Relaxed structures: I41/amd YSi2(001) on I-42m Cu2CdSnS4(001)

2 cells of YSi2(001) on 1 of Cu2CdSnS4(001), with [110] along [100]; the film is strained by −0.5% and −0.5% in the plane and +0.9% along its normal. The learned potential PET-MAD placed the film on the substrate, for up to three pairs of terminations. DFT then relaxed up to 6 Å on each side of the interface, with the rest of the substrate held and the rest of the film rigid, and the same atoms of each slab alone.

The interface (5 Cd, 10 Cu, 20 S, 16 Si, 5 Sn and 8 Y atoms), relaxed in r2SCAN+rVV10:
64
Lattice="5.559 0 0 0 5.559 0 0 0 53.76" pbc="T T F"
Cu 0.001 2.786 6.897
S 4.006 1.345 6.976
S 1.565 4.215 6.976
Cd 0.002 0 8.482
Sn 2.784 2.78 8.511
S 1.438 1.434 10.038
S 4.131 4.121 10.037
Cu 0.003 2.775 11.213
Cu 2.784 5.553 11.209
S 4.217 1.342 12.41
S 1.342 4.217 12.41
Sn 0 0 13.93
Cd 2.78 2.78 13.93
S 1.342 1.342 15.449
S 4.217 4.217 15.449
Cu 2.78 0 16.644
Cu 0 2.78 16.644
S 4.122 1.437 17.838
S 1.437 4.122 17.838
Cd 0 0 19.358
Sn 2.78 2.78 19.358
S 1.437 1.437 20.878
S 4.122 4.122 20.878
Cu 2.78 0 22.072
Cu 0 2.78 22.072
S 4.217 1.342 23.266
S 1.342 4.217 23.266
Sn 0 0 24.786
Cd 2.78 2.78 24.786
S 1.342 1.342 26.306
S 4.217 4.217 26.306
Cu 2.779 0 27.499
Cu 0 2.78 27.494
S 4.114 1.45 28.679
S 1.447 4.107 28.68
Cd 5.558 0 30.159
Sn 2.78 2.778 30.232
S 1.474 1.351 31.703
S 4.096 4.197 31.704
Cu 0.005 2.773 32.704
Si 4.146 1.324 33.869
Si 1.421 4.223 33.869
Y 1.416 1.392 34.922
Y 4.151 4.156 34.921
Si 4.194 1.379 36.161
Si 1.372 4.172 36.161
Si 0.007 2.772 37.416
Si 2.787 5.551 37.394
Y 2.786 2.772 38.6
Y 0.007 5.551 38.622
Si 0.007 2.771 39.741
Si 2.786 5.551 39.741
Si 1.399 1.382 41.016
Si 4.178 4.162 41.016
Y 4.178 1.384 42.136
Y 1.398 4.163 42.136
Si 1.398 1.386 43.332
Si 4.178 4.165 43.332
Si 2.795 2.768 44.593
Si 0.016 5.547 44.593
Y 0.012 2.768 45.782
Y 2.791 5.547 45.782
Si 2.787 2.768 46.883
Si 0.008 5.547 46.883

The strained slab of I41/amd YSi2(001) alone (16 Si and 8 Y atoms), relaxed in r2SCAN+rVV10:
24
Lattice="5.559 0 0 0 5.559 0 0 0 26.88" pbc="T T F"
Si 4.178 1.379 6.965
Si 1.399 4.158 6.965
Y 1.398 1.38 8.103
Y 4.178 4.159 8.103
Si 4.177 1.381 9.237
Si 1.398 4.16 9.238
Si 0.011 2.768 10.486
Si 2.79 5.547 10.486
Y 2.79 2.768 11.667
Y 0.011 5.547 11.667
Si 0.01 2.767 12.799
Si 2.79 5.547 12.799
Si 1.402 1.378 14.074
Si 4.182 4.158 14.074
Y 4.181 1.38 15.194
Y 1.402 4.16 15.194
Si 1.402 1.382 16.39
Si 4.181 4.161 16.39
Si 2.799 2.764 17.651
Si 0.019 5.543 17.651
Y 0.015 2.764 18.84
Y 2.795 5.543 18.84
Si 2.791 2.764 19.941
Si 0.011 5.543 19.941
